Relaxed structures: Fm-3m Xe(100) on Fm-3m K2PtCl6(100)

5 cells of Xe(100) on 2 of K2PtCl6(100), with [031] along [001]; the film is strained by −0.2% and −0.2% in the plane and +0.8% along its normal. The learned potential PET-MAD placed the film on the substrate, for up to three pairs of terminations. DFT then relaxed up to 6 Å on each side of the interface, with the rest of the substrate held and the rest of the film rigid, and the same atoms of each slab alone.

The interface (Cl48K16Pt8Xe30), relaxed in r2SCAN+rVV10:
102
Lattice="6.8319 6.8319 0 -6.8319 6.8319 0 0 0 51.84" pbc="T T F"
Cl 3.388 3.41 6.612
Cl 3.388 10.242 6.612
K -3.474 6.827 7.073
K 3.358 6.827 7.073
Cl -1.757 1.769 8.977
Cl 1.751 5.043 9.016
Cl -1.768 5.064 8.978
Cl 5.064 5.064 8.978
Cl -5.067 8.595 9.026
Cl -1.757 8.601 8.977
Cl 1.765 8.595 9.026
Pt -3.415 10.243 8.965
Pt 3.417 10.243 8.965
Cl 1.751 11.875 9.016
Cl -3.391 3.414 11.291
Cl -3.391 10.245 11.291
K 0.003 3.412 11.396
K 0.003 10.244 11.396
K -3.413 6.827 11.474
Cl -0.006 6.83 11.521
K 3.419 6.827 11.474
Cl 6.826 6.83 11.521
Pt 0 0 13.853
Cl -1.645 1.645 13.853
Cl 1.645 1.645 13.853
Cl -5.187 5.187 13.853
Cl -1.645 5.187 13.853
Cl 1.645 5.187 13.853
Cl 5.187 5.187 13.853
Pt 0 6.832 13.853
Cl -1.645 8.477 13.853
Cl 1.645 8.477 13.853
Cl 0 0 16.18
Cl 0 6.832 16.18
K 0 3.416 16.269
K -3.416 6.832 16.269
K 3.416 6.832 16.269
K 0 10.248 16.269
Cl -3.416 3.416 16.357
Cl 3.416 3.416 16.357
Cl -1.771 1.771 18.684
Cl 1.771 1.771 18.684
Pt -3.416 3.416 18.684
Pt 3.416 3.416 18.684
Cl -5.061 5.061 18.684
Cl -1.771 5.061 18.684
Cl 1.771 5.061 18.684
Cl 5.061 5.061 18.684
Cl -1.771 8.602 18.684
Cl 1.771 8.602 18.684
Cl -3.417 10.246 21.009
Cl 3.415 10.246 21.009
K 0 3.417 21.082
K 0.001 10.251 21.083
K -3.421 6.835 21.162
Cl 0.005 6.845 21.244
K 3.417 6.834 21.162
Cl 0.008 0.012 21.259
Cl -5.186 5.191 23.547
Cl -1.652 5.185 23.511
Cl 1.646 5.185 23.528
Cl 5.181 5.184 23.53
Cl -1.655 8.472 23.535
Cl 5.172 8.473 23.549
Cl 1.643 1.645 23.566
Pt -0.004 6.829 23.57
Pt 6.825 6.833 23.587
Cl 1.646 8.474 23.55
K -0.013 3.432 25.477
K -0.009 10.246 25.476
Cl -0.013 6.812 25.913
Cl 6.809 6.819 25.93
Xe -0.911 4.388 29.433
Xe -5.046 5.712 29.358
Xe 4.568 7.077 29.411
Xe 0.48 8.431 29.512
Xe -3.649 9.783 29.476
Xe 1.865 5.688 32.633
Xe -2.295 7.059 32.639
Xe 3.235 9.811 32.617
Xe -0.871 11.133 32.631
Xe 0.449 1.58 32.658
Xe -0.898 4.326 35.728
Xe -4.997 5.692 35.728
Xe 4.567 7.059 35.728
Xe 0.468 8.425 35.728
Xe -3.631 9.791 35.728
Xe 0.468 1.593 38.814
Xe 1.835 5.692 38.814
Xe -2.264 7.059 38.814
Xe 3.201 9.791 38.814
Xe -0.898 11.158 38.814
Xe -0.903 4.317 41.958
Xe -5.002 5.684 41.958
Xe 4.563 7.05 41.958
Xe 0.463 8.416 41.958
Xe -3.636 9.783 41.958
Xe 0.445 1.605 45.112
Xe 1.812 5.704 45.112
Xe -2.287 7.071 45.112
Xe 3.178 9.803 45.112
Xe -0.921 11.17 45.112

The strained slab of Fm-3m Xe(100) alone (Xe30), relaxed in r2SCAN+rVV10:
30
Lattice="6.8319 6.8319 0 -6.8319 6.8319 0 0 0 28.8" pbc="T T F"
Xe -5.007 5.686 6.53
Xe 0.453 8.414 6.533
Xe -0.912 4.31 6.563
Xe 4.559 7.052 6.566
Xe -3.642 9.783 6.551
Xe 0.464 1.586 9.741
Xe 1.826 5.687 9.726
Xe -2.272 7.053 9.731
Xe 3.197 9.787 9.732
Xe -0.902 11.146 9.733
Xe -0.896 4.321 12.886
Xe -4.995 5.688 12.886
Xe 4.57 7.054 12.886
Xe 0.47 8.421 12.886
Xe -3.629 9.787 12.886
Xe 0.47 1.589 15.972
Xe 1.837 5.688 15.972
Xe -2.262 7.054 15.972
Xe 3.203 9.787 15.972
Xe -0.896 11.153 15.972
Xe -0.901 4.313 19.116
Xe -5 5.679 19.116
Xe 4.565 7.045 19.116
Xe 0.466 8.412 19.116
Xe -3.634 9.778 19.116
Xe 0.448 1.601 22.27
Xe 1.814 5.7 22.27
Xe -2.285 7.066 22.27
Xe 3.18 9.799 22.27
Xe -0.919 11.165 22.27
